Relaxed structures: Al0.6875Ga0.3125N/Al0.3125Ga0.6875N on Al0.3125Ga0.6875N(10−10)

Each layer is strained to the substrate's lattice, and an alloy is one quasirandom cell.

Bulk Al0.6875Ga0.3125N, strained in its (10-10) plane (11 Al, 5 Ga and 16 N atoms), relaxed in r2SCAN+rVV10:
32
Lattice="10.23 0 0 0 6.314 0 0 -3.157 5.3755" pbc="T T T"
N 0.702 1.578 0.902
Al 3.828 1.58 0.898
N 5.745 1.581 0.904
Ga 8.95 1.578 0.897
N 0.686 4.737 0.943
Ga 3.845 4.733 0.906
N 5.813 4.733 0.906
Ga 8.939 4.736 0.902
Al 1.294 0.004 1.79
N 3.202 0.034 1.804
Al 6.362 0.007 1.792
N 8.259 0.005 1.783
N 3.192 3.122 1.807
Al 1.281 3.154 1.796
Al 6.375 3.15 1.794
N 8.281 3.152 1.821
N 0.679 -0.037 3.573
Al 3.839 -0.006 3.585
N 5.754 -0.002 3.594
Ga 8.94 -0.005 3.589
N 0.621 3.197 3.573
Al 3.842 3.163 3.583
N 5.75 3.159 3.59
Al 8.935 3.161 3.585
N 3.252 1.581 4.431
N 8.287 1.613 4.448
Al 1.292 -1.584 4.475
N 3.215 -1.581 4.469
Al 6.36 -1.581 4.477
N 8.27 -1.614 4.454
Ga 1.287 1.585 4.469
Al 6.373 1.581 4.469

Bulk Al0.3125Ga0.6875N, strained in its (10-10) plane (5 Al, 11 Ga and 16 N atoms), relaxed in r2SCAN+rVV10:
32
Lattice="10.23 0 0 0 6.314 0 0 -3.157 5.4666" pbc="T T T"
N 0.682 1.541 0.895
N 5.773 1.543 0.93
Ga 3.821 1.569 0.91
Ga 8.955 1.569 0.916
Al 3.816 4.744 0.909
Ga 8.957 4.745 0.913
N 0.677 4.773 0.892
N 5.715 4.774 0.93
Al 1.279 -0.003 1.822
N 3.167 -0.036 1.802
Al 6.37 -0.005 1.82
N 8.265 -0.003 1.824
Ga 1.281 3.159 1.818
N 3.229 3.19 1.799
Ga 6.375 3.165 1.817
N 8.329 3.159 1.821
N 0.705 0.002 3.64
Ga 3.81 0 3.642
N 5.763 0.001 3.605
Ga 8.967 0.002 3.635
N 5.752 3.158 3.647
Ga 8.968 3.155 3.646
N 0.693 3.154 3.683
Ga 3.81 3.156 3.651
Al 1.267 -1.576 4.556
N 3.152 -1.576 4.558
Ga 6.387 -1.574 4.555
N 8.333 -1.576 4.554
Al 1.278 1.576 4.559
N 3.172 1.575 4.598
Ga 6.377 1.576 4.562
N 8.323 1.575 4.556

A superlattice of the two layers (32 Al, 32 Ga and 64 N atoms), relaxed in r2SCAN:
128
Lattice="10.23 0 0 0 6.314 0 0 0 21.6843" pbc="T T T"
N 0.698 1.582 0.899
Al 3.814 1.583 0.919
Ga 8.958 1.585 0.909
N 0.705 4.733 0.887
Ga 3.82 4.731 0.908
N 5.784 4.729 0.947
Ga 8.957 4.73 0.906
N 5.726 1.585 0.953
N 3.192 0.034 1.814
Al 6.355 0.005 1.807
N 8.254 0.002 1.773
N 3.181 3.123 1.822
Al 1.276 3.159 1.79
Al 6.367 3.153 1.818
N 8.274 3.156 1.827
Al 1.288 6.313 1.775
N 0.611 3.199 3.567
Al 3.832 3.163 3.592
N 5.74 3.159 3.607
Al 8.925 3.163 3.589
N 0.67 6.273 3.562
Al 3.83 6.307 3.591
N 5.747 6.312 3.605
Ga 8.931 6.308 3.587
N 3.242 1.58 4.439
Ga 1.277 1.584 4.464
Al 6.363 1.581 4.479
N 8.278 1.613 4.451
Al 1.282 4.73 4.473
N 3.205 4.733 4.474
Al 6.352 4.733 4.486
N 8.261 4.701 4.456
N 0.68 1.581 6.32
Ga 3.833 1.576 6.292
N 5.803 1.577 6.288
Ga 8.931 1.579 6.282
N 0.693 4.734 6.276
Al 3.818 4.737 6.273
N 5.735 4.737 6.284
Ga 8.942 4.735 6.274
Al 1.284 3.163 7.172
N 3.192 3.198 7.186
Al 6.352 3.165 7.173
N 8.251 3.163 7.166
Al 1.272 6.309 7.173
N 3.181 6.272 7.184
Al 6.364 6.306 7.169
N 8.271 6.308 7.198
N 0.61 0.032 8.946
N 5.739 0.002 8.957
Al 8.925 0 8.961
N 0.672 3.127 8.96
Al 3.829 3.16 8.966
N 5.746 3.156 8.975
Ga 8.932 3.158 8.974
Al 3.831 6.31 8.957
N 8.271 1.539 9.832
Al 1.275 1.566 9.847
N 3.185 1.574 9.793
Al 6.366 1.57 9.836
Al 6.351 4.745 9.848
N 8.266 4.775 9.837
Ga 1.291 4.747 9.861
N 3.264 4.739 9.858
N 0.688 1.535 11.649
N 5.791 1.537 11.633
Ga 3.832 1.567 11.639
N 5.743 4.778 11.642
Ga 8.948 1.562 11.653
Al 3.842 4.747 11.658
N 0.66 4.776 11.7
Ga 8.939 4.751 11.659
N 3.24 3.19 12.535
Ga 6.38 3.159 12.545
N 3.177 6.278 12.543
Al 1.286 0.003 12.589
N 8.269 0.001 12.584
Ga 1.287 3.154 12.576
N 8.335 3.154 12.564
Al 6.375 6.311 12.557
N 5.769 0.001 14.344
N 0.716 0.005 14.402
Ga 3.818 0.001 14.388
Ga 8.977 0.003 14.386
N 0.703 3.152 14.44
Ga 3.818 3.155 14.394
N 5.761 3.157 14.381
Ga 8.976 3.154 14.39
Al 1.288 1.577 15.315
N 3.182 1.576 15.343
Ga 6.385 1.576 15.303
N 8.331 1.577 15.303
Al 1.276 4.737 15.309
N 3.162 4.737 15.305
Ga 6.394 4.739 15.296
N 8.342 4.737 15.3
N 0.686 1.615 17.109
Al 3.828 1.587 17.119
N 5.726 1.616 17.141
Ga 8.965 1.587 17.126
N 0.694 4.699 17.114
Ga 3.83 4.727 17.128
N 5.782 4.701 17.143
Ga 8.964 4.727 17.13
Ga 1.292 0.004 18.037
N 3.241 0.04 18.016
Ga 6.383 0.008 18.038
N 8.338 0.003 18.036
N 3.177 3.115 18.014
Al 1.289 3.152 18.033
Al 6.381 3.15 18.033
N 8.274 3.154 18.033
N 0.715 3.153 19.847
N 5.772 3.156 19.817
Ga 8.977 3.154 19.841
N 0.704 0.004 19.904
Ga 3.82 0.01 19.872
N 5.763 0.002 19.875
Ga 8.976 0.003 19.863
Ga 3.82 3.147 19.854
Al 1.285 1.587 20.776
N 3.18 1.583 20.826
Ga 6.384 1.588 20.792
N 8.335 1.586 20.767
Al 1.275 4.728 20.762
N 3.164 4.731 20.763
Ga 6.393 4.726 20.778
N 8.343 4.729 20.759
